Relaxed structures from a DFT study of interstitial H at the coincidence interface of Pnma NiSi(010) with two sheets of graphene

They can include metastable forms and reference structures, such as a clean host or a free molecule. Learned potentials proposed many of the starting structures, and made any amorphous part.

A periodic cell (C84HNi65Si65), relaxed in r2SCAN+rVV10 with the first 58 atoms held:
215
Lattice="5.0979 5.5565 0 -10.1958 11.1131 0 0.3987 -1.5391 21.9629" pbc="T T T"
C 0.135 -0.316 16.065
C -0.919 0.656 16.063
C 1.834 1.535 16.065
C -0.594 2.065 16.065
C 0.781 2.507 16.068
C -3.021 2.595 16.069
C -1.647 3.036 16.068
C 3.533 3.387 16.069
C 1.106 3.917 16.067
C -1.322 4.446 16.077
C 2.48 4.359 16.07
C 0.053 4.889 16.073
C -3.749 4.976 16.093
C -2.375 5.417 16.093
C 2.805 5.77 16.07
C -4.802 5.947 16.101
C 0.378 6.3 16.075
C 1.752 6.742 16.068
C -2.049 6.828 16.102
C -0.675 7.27 16.094
C -4.477 7.357 16.11
C -3.103 7.799 16.105
C -6.905 7.886 16.104
C -5.531 8.328 16.111
C -0.35 8.68 16.095
C -7.959 8.858 16.09
C 1.024 9.122 16.084
C -2.778 9.209 16.11
C -5.206 9.739 16.106
C -1.403 9.651 16.106
C -3.831 10.181 16.111
C -7.634 10.268 16.077
C -6.26 10.71 16.086
C -1.078 11.061 16.106
C -8.687 11.239 16.065
C -3.506 11.59 16.111
C -2.132 12.033 16.112
C -5.935 12.12 16.08
C -4.56 12.562 16.097
C -6.988 13.09 16.068
C -4.235 13.972 16.084
C -5.289 14.943 16.072
Si -0.189 -0.457 19.531
Si -2.741 3.088 19.543
Si 2.358 3.109 19.535
Si -5.304 5.098 19.546
Si -0.199 5.089 19.543
Si -2.754 8.647 19.548
Si -7.851 8.66 19.534
Si -5.306 10.656 19.54
Ni 0.627 1.664 19.604
Ni -1.927 6.532 19.612
Ni 3.173 6.527 19.611
Ni -4.482 7.213 19.619
Ni 0.625 7.204 19.621
Ni -7.029 12.102 19.615
Ni -1.935 12.096 19.614
Ni -4.481 12.772 19.607
Si -3.167 4.692 0.845
Si -5.724 6.561 0.836
Si -3.176 10.248 0.833
Si -8.276 10.275 0.846
Si -5.731 12.137 0.834
Si -0.617 1.014 0.853
Ni -2.301 2.507 0.881
Ni 0.248 3.207 0.886
Si 1.928 4.717 0.854
Si -0.615 6.551 0.852
Ni -7.407 8.075 0.871
Ni -2.301 8.057 0.862
Ni 0.25 8.745 0.876
Ni -4.858 8.752 0.869
Ni -7.408 13.638 0.882
Ni -4.856 14.326 0.873
Si 1.193 1.944 2.543
Si -1.346 3.779 2.537
Ni -4.77 5.28 2.513
Ni 0.336 5.289 2.54
Ni -2.214 5.96 2.515
Ni 2.89 5.98 2.538
Si -3.904 7.456 2.495
Si 1.199 7.473 2.53
Si -1.358 9.332 2.51
Si -6.465 9.365 2.508
Ni -9.865 10.871 2.532
Ni -4.773 10.862 2.497
Ni -7.321 11.549 2.519
Ni -2.226 11.527 2.496
Si -3.909 13.044 2.508
Si -6.456 14.917 2.528
Ni -4.864 8.744 4.131
Si -3.184 10.234 4.134
Si -0.616 1.012 4.218
Ni -2.3 2.51 4.2
Ni 0.249 3.203 4.218
Si -3.165 4.687 4.177
Si 1.939 4.722 4.217
Si -5.737 6.56 4.152
Si -0.634 6.553 4.191
Ni -7.415 8.083 4.152
Ni -2.326 8.05 4.157
Ni 0.235 8.74 4.172
Si -8.273 10.29 4.194
Si -5.719 12.151 4.158
Ni -7.402 13.656 4.2
Ni -4.856 14.334 4.164
Ni -4.786 5.256 5.785
Ni 0.325 5.287 5.842
Ni -2.251 5.958 5.844
Si -3.946 7.464 5.831
Si -1.398 9.313 5.834
Si -6.418 9.383 5.784
Ni -4.768 10.873 5.795
Ni -2.26 11.511 5.766
Ni -7.291 11.574 5.839
Si -3.917 13.063 5.844
Si 1.215 1.957 5.904
Si -1.375 3.785 5.899
Si 3.784 3.783 5.895
Ni 2.881 5.993 5.896
Si 1.212 7.5 5.859
Ni -9.86 10.874 5.872
Ni -7.397 8.139 7.342
Si -5.849 6.503 7.369
Ni 0.21 8.775 7.441
Si -3.215 10.2 7.414
Si 1.91 4.695 7.542
Si -0.63 6.588 7.465
Ni -2.395 8.036 7.473
Ni -4.893 8.669 7.548
Si -8.221 10.273 7.504
Si -5.671 12.112 7.528
Ni -4.796 14.32 7.527
Si -0.638 1.046 7.561
Ni 2.838 2.531 7.564
Ni -2.333 2.605 7.604
Ni 0.241 3.188 7.574
Si -3.28 4.823 7.64
Ni 0.413 -0.245 9.048
Ni 0.357 5.329 9.041
Ni 2.852 6.049 9.038
Ni -0.096 10.697 9.041
Si -1.404 3.994 9.131
Ni -2.119 6.188 9.142
Ni -4.627 10.89 9.114
Ni -7.261 11.497 9.096
Si 1.227 1.851 9.172
Si 3.697 4.018 9.17
Si -4.092 7.185 9.174
Si 1.102 7.461 9.201
Si -6.432 9.448 9.221
Si -3.501 13.035 9.218
Si -1.08 8.483 9.403
Ni -6.36 7.257 9.5
Si -2.331 10.774 9.58
Ni -5.634 13.194 9.6
H -3.606 10.212 10.37
C 0.163 -0.333 12.686
C 0.487 1.076 12.687
C 1.862 1.519 12.693
C -1.94 1.606 12.69
C -0.565 2.048 12.687
C 2.186 2.929 12.686
C 3.56 3.372 12.686
C -0.241 3.458 12.696
C 1.133 3.9 12.688
C -2.669 3.987 12.726
C -1.294 4.429 12.717
C 3.886 4.781 12.684
C 1.457 5.31 12.692
C -0.97 5.839 12.732
C 2.833 5.753 12.684
C 0.405 6.281 12.718
C 0.73 7.691 12.734
C 2.105 8.134 12.714
C -8.979 9.809 12.706
C -7.604 10.251 12.723
C -7.281 11.66 12.707
C -5.905 12.102 12.716
C -5.58 13.513 12.694
C -4.204 13.956 12.723
C -3.721 4.959 12.754
C -3.396 6.368 12.769
C -2.022 6.81 12.759
C -5.823 6.898 12.795
C -4.448 7.34 12.788
C -6.875 7.87 12.78
C -1.697 8.22 12.78
C -4.124 8.75 12.791
C -0.321 8.663 12.768
C -2.749 9.192 12.802
C -6.551 9.28 12.759
C -5.176 9.722 12.775
C 0.003 10.073 12.775
C -2.424 10.603 12.81
C -1.049 11.045 12.802
C -4.852 11.132 12.764
C -3.478 11.575 12.793
C -3.153 12.985 12.77
Si -0.928 2.23 21.148
Si -3.486 5.94 21.141
Si 1.617 5.942 21.15
Si -6.043 7.804 21.145
Si -0.933 7.794 21.145
Si -3.491 11.511 21.145
Si -6.035 13.36 21.15
Si 1.608 0.406 21.151
Ni -4.37 3.76 21.154
Ni 0.729 3.761 21.156
Ni -1.82 4.416 21.159
Ni 3.284 4.427 21.159
Ni -9.472 9.332 21.158
Ni -4.381 9.327 21.155
Ni -6.928 9.989 21.152
Ni -1.829 9.981 21.157

A slab (C84HNi65Si65), relaxed in r2SCAN+rVV10 with the first 58 atoms held:
215
Lattice="5.0979 5.5565 0 -10.1958 11.1131 0 0 0 31.92" pbc="T T F"
C -0.594 2.065 9.863
C 0.781 2.507 9.867
C -1.647 3.036 9.866
C 1.106 3.917 9.866
C -1.322 4.446 9.875
C 2.48 4.359 9.868
C 0.053 4.889 9.871
C -3.749 4.976 9.891
C -2.375 5.417 9.891
C 2.805 5.77 9.868
C -4.802 5.947 9.9
C 4.179 6.213 9.862
C 0.378 6.3 9.873
C 1.752 6.742 9.866
C -2.049 6.828 9.9
C -0.675 7.27 9.892
C -4.477 7.357 9.908
C -3.103 7.799 9.903
C -6.905 7.886 9.902
C 2.077 8.152 9.867
C -5.531 8.328 9.909
C -0.35 8.68 9.893
C -7.959 8.858 9.888
C 1.024 9.122 9.882
C -2.778 9.209 9.908
C -5.206 9.739 9.904
C -1.403 9.651 9.904
C -3.831 10.181 9.909
C -7.634 10.268 9.876
C -6.26 10.71 9.884
C -1.078 11.061 9.904
C -8.687 11.239 9.863
C -3.506 11.59 9.909
C -2.132 12.033 9.91
C -5.935 12.12 9.878
C -8.362 12.648 9.864
C -4.56 12.562 9.895
C -6.988 13.09 9.866
C -4.235 13.972 9.882
C -6.663 14.5 9.867
C -5.289 14.943 9.87
C -4.963 16.354 9.863
Si -2.741 3.088 13.341
Si 2.358 3.109 13.333
Si -0.199 5.089 13.341
Si -2.754 8.647 13.346
Si -7.851 8.66 13.332
Si -5.306 10.656 13.338
Si -0.206 10.655 13.345
Si -5.287 16.213 13.329
Ni 0.627 1.664 13.402
Ni -1.927 6.532 13.411
Ni 3.173 6.527 13.409
Ni -4.482 7.213 13.417
Ni 0.625 7.204 13.419
Ni -7.029 12.102 13.413
Ni -1.935 12.096 13.412
Ni -4.481 12.772 13.406
C 0.409 1.038 6.506
C -0.645 2.011 6.506
C 2.108 2.891 6.506
C -0.32 3.42 6.507
C -2.747 3.949 6.513
C 1.054 3.864 6.506
C -1.373 4.393 6.511
C 3.807 4.743 6.506
C -3.801 4.922 6.519
C 1.38 5.272 6.507
C 2.754 5.716 6.506
C -1.048 5.801 6.513
C 0.326 6.245 6.511
C -3.475 6.33 6.521
C -2.102 6.774 6.519
C -5.903 6.859 6.524
C 3.079 7.124 6.507
C -4.529 7.303 6.524
C 0.651 7.653 6.513
C -6.957 7.833 6.522
C 2.025 8.097 6.511
C -1.776 8.182 6.521
C -0.402 8.626 6.519
C -4.204 8.712 6.525
C -6.631 9.241 6.52
C -2.83 9.156 6.525
C -5.257 9.685 6.523
C -0.077 10.035 6.521
C -7.685 10.214 6.515
C -2.505 10.564 6.525
C -1.131 11.008 6.524
C -4.932 11.093 6.52
C -3.558 11.537 6.523
C -7.36 11.622 6.512
C -5.986 12.066 6.515
C -8.413 12.595 6.508
C -3.233 12.945 6.52
C -5.66 13.474 6.512
C -4.286 13.918 6.515
C -6.714 14.447 6.508
C -3.961 15.327 6.512
C -5.015 16.3 6.508
Si -0.928 2.232 14.946
Si -3.486 5.944 14.945
Si -6.045 7.805 14.946
Si -0.934 7.795 14.945
Si -3.493 11.516 14.949
Si -6.035 13.362 14.948
Ni 0.733 3.762 14.956
Ni -1.821 4.417 14.96
Ni 3.284 4.428 14.959
Si 1.619 5.943 14.951
Ni -4.381 9.329 14.954
Ni 0.728 9.318 14.954
Ni -6.93 9.99 14.954
Ni -1.832 9.982 14.956
Si -8.587 11.522 14.953
Ni -4.372 14.889 14.952
Ni 0.649 1.664 16.65
Si -2.765 3.151 16.607
Si 2.332 3.181 16.624
Si -0.214 5.01 16.616
Ni -1.899 6.52 16.627
Ni 3.204 6.526 16.645
Ni -4.464 7.213 16.636
Ni 0.65 7.202 16.64
Si -7.884 8.74 16.613
Si -2.782 8.71 16.596
Si -5.334 10.594 16.605
Si -0.231 10.581 16.599
Ni -7.005 12.104 16.649
Ni -1.911 12.098 16.639
Ni -4.462 12.785 16.641
Si -5.314 16.138 16.621
Si -0.942 2.238 18.306
Ni 0.741 3.75 18.306
Ni -1.815 4.418 18.279
Ni 3.296 4.439 18.315
Si -3.508 5.913 18.26
Si 1.61 5.932 18.296
Si -6.071 7.835 18.274
Si -0.96 7.8 18.27
Ni -4.377 9.326 18.274
Ni 0.73 9.298 18.268
Ni -6.926 10.009 18.29
Ni -1.832 9.987 18.256
Si -8.605 11.518 18.314
Si -3.519 11.507 18.282
Si -6.052 13.379 18.304
Ni -4.366 14.889 18.309
Si -2.77 3.148 19.939
Ni -1.924 6.51 19.909
Ni -4.469 7.2 19.897
Ni 0.636 7.202 19.927
Si -2.782 8.691 19.9
Si -5.329 10.604 19.943
Si -0.242 10.573 19.914
Ni -1.917 12.1 19.901
Ni 0.654 1.666 19.985
Si 2.346 3.188 19.996
Si -0.228 5.017 19.953
Ni 3.206 6.531 19.977
Si -7.881 8.754 19.978
Ni -7 12.119 19.973
Ni -4.46 12.792 19.956
Si -5.308 16.136 20.01
Ni -1.854 9.961 21.535
Ni 0.731 3.756 21.613
Ni -1.851 4.426 21.595
Si -3.547 5.925 21.591
Si 1.606 5.971 21.627
Si -6.025 7.813 21.561
Si -0.994 7.77 21.585
Ni -4.362 9.313 21.565
Ni 0.709 9.279 21.561
Ni -6.896 10.025 21.631
Si -3.493 11.517 21.608
Si -0.967 2.252 21.666
Ni 3.275 4.455 21.692
Si -8.571 11.543 21.68
Si -6.025 13.354 21.695
Ni -4.363 14.908 21.692
Si -0.234 5.068 23.221
Ni -1.987 6.507 23.225
Ni 0.596 7.245 23.218
Si -2.795 8.661 23.213
Si -0.367 10.483 23.175
Ni -1.894 12.117 23.159
Ni 0.638 1.668 23.341
Si 2.312 3.145 23.336
Ni -4.484 7.134 23.299
Si -7.79 8.675 23.257
Si -5.249 10.591 23.259
Ni -4.399 12.772 23.282
Si -2.861 3.281 23.372
Ni 3.149 6.637 23.369
Ni -6.971 12.114 23.398
Si -5.32 16.239 23.353
Ni -4.251 14.895 24.713
Ni 0.743 3.824 24.783
Ni 3.254 4.524 24.783
Ni 0.403 9.188 24.799
Ni -6.825 9.926 24.8
Si -1.002 2.483 24.869
Ni -1.737 4.656 24.891
Si -3.669 5.71 24.936
Ni -4.204 9.347 24.852
Si 1.484 5.943 24.979
Si -5.995 7.893 25.02
Si -6.044 13.61 24.955
Si -8.527 11.437 25.05
Si -3.088 11.431 25.069
Si -0.742 6.972 25.193
Ni -0.833 11.263 25.302
Ni -5.234 11.629 25.328
Si -1.865 9.201 25.43
H -8.751 12.107 26.367

A slab (C84HNi65Si65), relaxed in r2SCAN+rVV10 with the first 58 atoms held:
215
Lattice="5.0979 5.5565 0 -10.1958 11.1131 0 0 0 31.92" pbc="T T F"
C -0.594 2.065 9.863
C 0.781 2.507 9.867
C -1.647 3.036 9.866
C 1.106 3.917 9.866
C -1.322 4.446 9.875
C 2.48 4.359 9.868
C 0.053 4.889 9.871
C -3.749 4.976 9.891
C -2.375 5.417 9.891
C 2.805 5.77 9.868
C -4.802 5.947 9.9
C 4.179 6.213 9.862
C 0.378 6.3 9.873
C 1.752 6.742 9.866
C -2.049 6.828 9.9
C -0.675 7.27 9.892
C -4.477 7.357 9.908
C -3.103 7.799 9.903
C -6.905 7.886 9.902
C 2.077 8.152 9.867
C -5.531 8.328 9.909
C -0.35 8.68 9.893
C -7.959 8.858 9.888
C 1.024 9.122 9.882
C -2.778 9.209 9.908
C -5.206 9.739 9.904
C -1.403 9.651 9.904
C -3.831 10.181 9.909
C -7.634 10.268 9.876
C -6.26 10.71 9.884
C -1.078 11.061 9.904
C -8.687 11.239 9.863
C -3.506 11.59 9.909
C -2.132 12.033 9.91
C -5.935 12.12 9.878
C -8.362 12.648 9.864
C -4.56 12.562 9.895
C -6.988 13.09 9.866
C -4.235 13.972 9.882
C -6.663 14.5 9.867
C -5.289 14.943 9.87
C -4.963 16.354 9.863
Si -2.741 3.088 13.341
Si 2.358 3.109 13.333
Si -0.199 5.089 13.341
Si -2.754 8.647 13.346
Si -7.851 8.66 13.332
Si -5.306 10.656 13.338
Si -0.206 10.655 13.345
Si -5.287 16.213 13.329
Ni 0.627 1.664 13.402
Ni -1.927 6.532 13.411
Ni 3.173 6.527 13.409
Ni -4.482 7.213 13.417
Ni 0.625 7.204 13.419
Ni -7.029 12.102 13.413
Ni -1.935 12.096 13.412
Ni -4.481 12.772 13.406
C 0.346 1.076 6.504
C -0.707 2.049 6.504
C 2.046 2.929 6.504
C -0.382 3.458 6.505
C 0.992 3.902 6.505
C -2.809 3.987 6.512
C -1.435 4.431 6.51
C 3.745 4.781 6.504
C -3.863 4.96 6.517
C 1.318 5.31 6.505
C -1.11 5.839 6.512
C 2.691 5.754 6.504
C 0.264 6.283 6.51
C -3.538 6.368 6.52
C -2.164 6.812 6.518
C -5.965 6.897 6.522
C 3.017 7.162 6.505
C -4.591 7.341 6.522
C 0.589 7.691 6.512
C -7.019 7.87 6.52
C 1.963 8.135 6.509
C -1.838 8.22 6.52
C -4.266 8.75 6.522
C -0.464 8.664 6.517
C -2.892 9.193 6.523
C -6.693 9.279 6.518
C -5.32 9.723 6.52
C -0.139 10.073 6.519
C -7.747 10.252 6.512
C -2.567 10.602 6.523
C -1.193 11.046 6.522
C -4.994 11.131 6.518
C -3.62 11.575 6.52
C -7.422 11.66 6.509
C -6.048 12.104 6.512
C -8.475 12.633 6.505
C -3.295 12.983 6.518
C -5.723 13.512 6.51
C -4.349 13.956 6.513
C -6.776 14.485 6.506
C -4.023 15.365 6.509
C -5.077 16.338 6.505
Si -0.93 2.231 14.948
Si -3.486 5.945 14.945
Si -6.043 7.806 14.944
Si -0.936 7.796 14.945
Si -3.491 11.514 14.947
Si -6.035 13.361 14.948
Ni 0.73 3.763 14.955
Ni -1.823 4.417 14.961
Ni 3.283 4.428 14.961
Si 1.619 5.944 14.951
Ni -4.379 9.329 14.955
Ni 0.727 9.319 14.954
Ni -6.928 9.99 14.956
Ni -1.83 9.982 14.954
Si -8.587 11.522 14.952
Ni -4.372 14.89 14.956
Ni 0.646 1.665 16.65
Si -2.77 3.155 16.609
Si 2.326 3.178 16.618
Si -0.219 5.012 16.616
Ni -1.902 6.525 16.632
Ni 3.2 6.528 16.65
Ni -4.46 7.213 16.635
Ni 0.646 7.205 16.638
Si -7.876 8.735 16.612
Si -2.776 8.715 16.601
Si -5.33 10.594 16.604
Si -0.231 10.579 16.602
Ni -7.004 12.101 16.647
Ni -1.907 12.095 16.633
Ni -4.457 12.784 16.641
Si -5.315 16.141 16.62
Si -0.947 2.244 18.304
Ni 0.736 3.752 18.307
Ni -1.82 4.422 18.281
Ni 3.287 4.439 18.304
Si -3.51 5.922 18.27
Si 1.597 5.934 18.295
Si -6.064 7.821 18.28
Si -0.96 7.8 18.279
Ni -4.371 9.322 18.269
Ni 0.728 9.303 18.276
Ni -6.918 10.006 18.288
Ni -1.826 9.988 18.273
Si -8.601 11.515 18.31
Si -3.502 11.506 18.281
Si -6.053 13.378 18.296
Ni -4.364 14.888 18.3
Si -2.778 3.154 19.947
Ni -1.925 6.516 19.923
Ni -4.464 7.205 19.917
Ni 0.631 7.204 19.939
Si -2.787 8.702 19.918
Si -5.309 10.602 19.939
Si -0.236 10.575 19.932
Ni -1.912 12.104 19.935
Ni -4.452 12.791 19.937
Ni 0.647 1.658 19.988
Si 2.339 3.175 19.979
Si -0.236 5.018 19.956
Ni 3.196 6.532 19.961
Si -7.869 8.745 19.962
Ni -6.993 12.111 19.964
Si -5.315 16.137 19.988
Ni 0.725 3.746 21.605
Ni -1.852 4.424 21.608
Si -3.544 5.932 21.613
Si 1.603 5.962 21.623
Si -6.018 7.847 21.571
Si -0.994 7.776 21.599
Ni -4.357 9.334 21.603
Ni 0.707 9.284 21.587
Ni -6.892 10.028 21.609
Ni -1.861 9.977 21.553
Si -3.51 11.541 21.634
Si -0.984 2.244 21.662
Ni 3.273 4.449 21.654
Si -8.575 11.524 21.664
Si -6.004 13.357 21.658
Ni -4.353 14.889 21.655
Si -0.229 5.037 23.235
Ni -1.974 6.502 23.247
Ni 0.599 7.225 23.229
Si -2.768 8.668 23.248
Si -0.381 10.495 23.191
Ni -1.887 12.166 23.151
Ni 0.633 1.65 23.316
Si 2.313 3.154 23.307
Ni -4.473 7.156 23.334
Si -7.806 8.767 23.324
Si -5.288 10.584 23.293
Ni -6.967 12.115 23.32
Ni -4.394 12.791 23.333
Si -5.365 16.164 23.32
Si -2.845 3.253 23.375
Ni 3.146 6.613 23.367
Ni 0.749 3.769 24.804
Ni 3.23 4.512 24.814
Ni 0.441 9.204 24.797
Ni -4.307 14.888 24.828
Si -1.004 2.415 24.918
Ni -1.722 4.608 24.894
Si -3.624 5.711 24.936
Ni -4.182 9.372 24.871
Si -8.631 11.415 24.896
Si 1.459 5.913 24.999
Si -6.027 7.929 24.961
Ni -6.854 10.004 24.985
Si -6.114 13.59 24.966
Si -3.052 11.472 25.063
Si -0.735 6.998 25.2
Ni -0.793 11.303 25.294
Si -1.823 9.234 25.441
Ni -5.204 11.654 25.357
H -6.068 10.712 26.293

A slab (C84HNi65Si65), relaxed in r2SCAN+rVV10 with the first 58 atoms held:
215
Lattice="5.0979 5.5565 0 -10.1958 11.1131 0 0 0 31.92" pbc="T T F"
C -0.594 2.065 9.863
C 0.781 2.507 9.867
C -1.647 3.036 9.866
C 1.106 3.917 9.866
C -1.322 4.446 9.875
C 2.48 4.359 9.868
C 0.053 4.889 9.871
C -3.749 4.976 9.891
C -2.375 5.417 9.891
C 2.805 5.77 9.868
C -4.802 5.947 9.9
C 4.179 6.213 9.862
C 0.378 6.3 9.873
C 1.752 6.742 9.866
C -2.049 6.828 9.9
C -0.675 7.27 9.892
C -4.477 7.357 9.908
C -3.103 7.799 9.903
C -6.905 7.886 9.902
C 2.077 8.152 9.867
C -5.531 8.328 9.909
C -0.35 8.68 9.893
C -7.959 8.858 9.888
C 1.024 9.122 9.882
C -2.778 9.209 9.908
C -5.206 9.739 9.904
C -1.403 9.651 9.904
C -3.831 10.181 9.909
C -7.634 10.268 9.876
C -6.26 10.71 9.884
C -1.078 11.061 9.904
C -8.687 11.239 9.863
C -3.506 11.59 9.909
C -2.132 12.033 9.91
C -5.935 12.12 9.878
C -8.362 12.648 9.864
C -4.56 12.562 9.895
C -6.988 13.09 9.866
C -4.235 13.972 9.882
C -6.663 14.5 9.867
C -5.289 14.943 9.87
C -4.963 16.354 9.863
Si -2.741 3.088 13.341
Si 2.358 3.109 13.333
Si -0.199 5.089 13.341
Si -2.754 8.647 13.346
Si -7.851 8.66 13.332
Si -5.306 10.656 13.338
Si -0.206 10.655 13.345
Si -5.287 16.213 13.329
Ni 0.627 1.664 13.402
Ni -1.927 6.532 13.411
Ni 3.173 6.527 13.409
Ni -4.482 7.213 13.417
Ni 0.625 7.204 13.419
Ni -7.029 12.102 13.413
Ni -1.935 12.096 13.412
Ni -4.481 12.772 13.406
C 0.426 1.038 6.503
C -0.628 2.011 6.503
C 2.125 2.89 6.504
C -0.302 3.42 6.504
C -2.73 3.949 6.511
C 1.072 3.863 6.504
C -1.356 4.393 6.508
C 3.824 4.743 6.504
C -3.784 4.922 6.516
C 1.397 5.272 6.505
C 2.771 5.716 6.504
C -1.031 5.801 6.511
C 0.343 6.245 6.508
C -3.458 6.33 6.519
C -2.084 6.774 6.517
C -5.886 6.859 6.522
C 3.096 7.124 6.504
C -4.512 7.303 6.522
C 0.669 7.653 6.511
C -6.939 7.832 6.52
C 2.043 8.097 6.508
C -1.759 8.182 6.519
C -0.385 8.626 6.516
C -4.186 8.712 6.522
C -6.614 9.241 6.518
C -2.813 9.155 6.522
C -5.24 9.685 6.52
C -0.06 10.034 6.518
C -7.668 10.214 6.512
C -2.487 10.564 6.522
C -1.113 11.008 6.522
C -4.915 11.093 6.518
C -3.541 11.537 6.52
C -7.342 11.622 6.509
C -5.968 12.066 6.512
C -8.396 12.595 6.505
C -3.215 12.945 6.518
C -5.643 13.474 6.509
C -4.269 13.918 6.513
C -6.697 14.447 6.505
C -3.944 15.327 6.509
C -4.997 16.3 6.505
Si -0.929 2.232 14.947
Si -3.485 5.945 14.945
Si -6.043 7.806 14.944
Si -0.934 7.794 14.946
Si -3.491 11.514 14.947
Si -6.036 13.361 14.949
Ni 0.731 3.764 14.955
Ni -1.822 4.418 14.959
Ni 3.282 4.428 14.961
Si 1.617 5.946 14.954
Ni -4.379 9.329 14.952
Ni 0.728 9.319 14.953
Ni -6.929 9.989 14.955
Ni -1.829 9.982 14.954
Si -8.587 11.521 14.951
Ni -4.373 14.889 14.956
Ni 0.646 1.666 16.647
Si -2.77 3.156 16.607
Si 2.327 3.178 16.619
Si -0.217 5.013 16.615
Ni -1.9 6.524 16.633
Ni 3.199 6.529 16.647
Ni -4.459 7.213 16.634
Ni 0.647 7.206 16.645
Si -7.879 8.737 16.613
Si -2.777 8.713 16.598
Si -5.332 10.592 16.604
Si -0.227 10.579 16.603
Ni -7.005 12.101 16.647
Ni -1.906 12.095 16.634
Ni -4.458 12.783 16.641
Si -5.315 16.142 16.619
Si -0.949 2.249 18.299
Ni 0.737 3.754 18.305
Ni -1.817 4.424 18.277
Ni 3.286 4.439 18.304
Si -3.508 5.921 18.27
Si 1.598 5.932 18.298
Si -6.062 7.825 18.274
Si -0.957 7.8 18.281
Ni -4.372 9.321 18.269
Ni 0.733 9.303 18.279
Ni -6.921 10.008 18.29
Ni -1.825 9.987 18.265
Si -8.601 11.516 18.308
Si -3.507 11.501 18.277
Si -6.058 13.377 18.299
Ni -4.366 14.888 18.301
Ni -1.923 6.512 19.924
Ni -4.465 7.203 19.915
Ni 0.64 7.205 19.938
Si -2.787 8.699 19.911
Si -5.318 10.604 19.938
Si -0.234 10.573 19.93
Ni -1.91 12.101 19.913
Ni -4.455 12.789 19.931
Ni 0.645 1.663 19.977
Si -2.766 3.16 19.956
Si 2.332 3.182 19.985
Si -0.24 5.009 19.966
Ni 3.198 6.534 19.956
Si -7.867 8.743 19.961
Ni -7.003 12.115 19.972
Si -5.315 16.147 19.981
Ni -1.859 9.982 21.539
Ni 0.724 3.741 21.622
Ni -1.848 4.412 21.64
Si -3.542 5.928 21.613
Si 1.618 5.973 21.625
Si -6.029 7.834 21.57
Si -0.996 7.791 21.586
Ni -4.362 9.328 21.587
Ni 0.714 9.288 21.588
Ni -6.898 10.027 21.611
Si -3.498 11.54 21.616
Ni -4.359 14.896 21.631
Si -0.971 2.231 21.668
Ni 3.277 4.451 21.66
Si -8.594 11.535 21.686
Si -6.007 13.357 21.656
Si -0.227 5.084 23.206
Ni -1.982 6.528 23.229
Ni 0.595 7.251 23.207
Si -2.782 8.679 23.229
Si -0.385 10.498 23.181
Ni -1.899 12.159 23.17
Si 2.32 3.116 23.284
Ni -4.483 7.16 23.316
Si -7.824 8.738 23.286
Si -5.254 10.587 23.279
Ni -6.952 12.1 23.325
Ni -4.402 12.796 23.279
Si -5.339 16.165 23.333
Ni 0.625 1.629 23.396
Si -2.807 3.213 23.413
Ni 3.156 6.608 23.367
Ni 0.754 3.803 24.73
Ni 3.213 4.497 24.759
Ni -1.707 4.621 24.844
Ni 0.452 9.212 24.782
Ni -4.29 14.874 24.818
Si -3.615 5.718 24.902
Ni -4.183 9.383 24.88
Ni -6.838 9.976 24.855
Si -0.964 2.386 25.012
Si 1.467 5.922 24.961
Si -5.999 7.938 25.005
Si -8.559 11.407 24.951
Si -6.12 13.594 24.969
Si -3.051 11.466 25.1
Si -0.721 6.991 25.196
Ni -0.783 11.306 25.29
Ni -5.197 11.665 25.32
Si -1.813 9.233 25.412
H -1.186 1.819 26.378
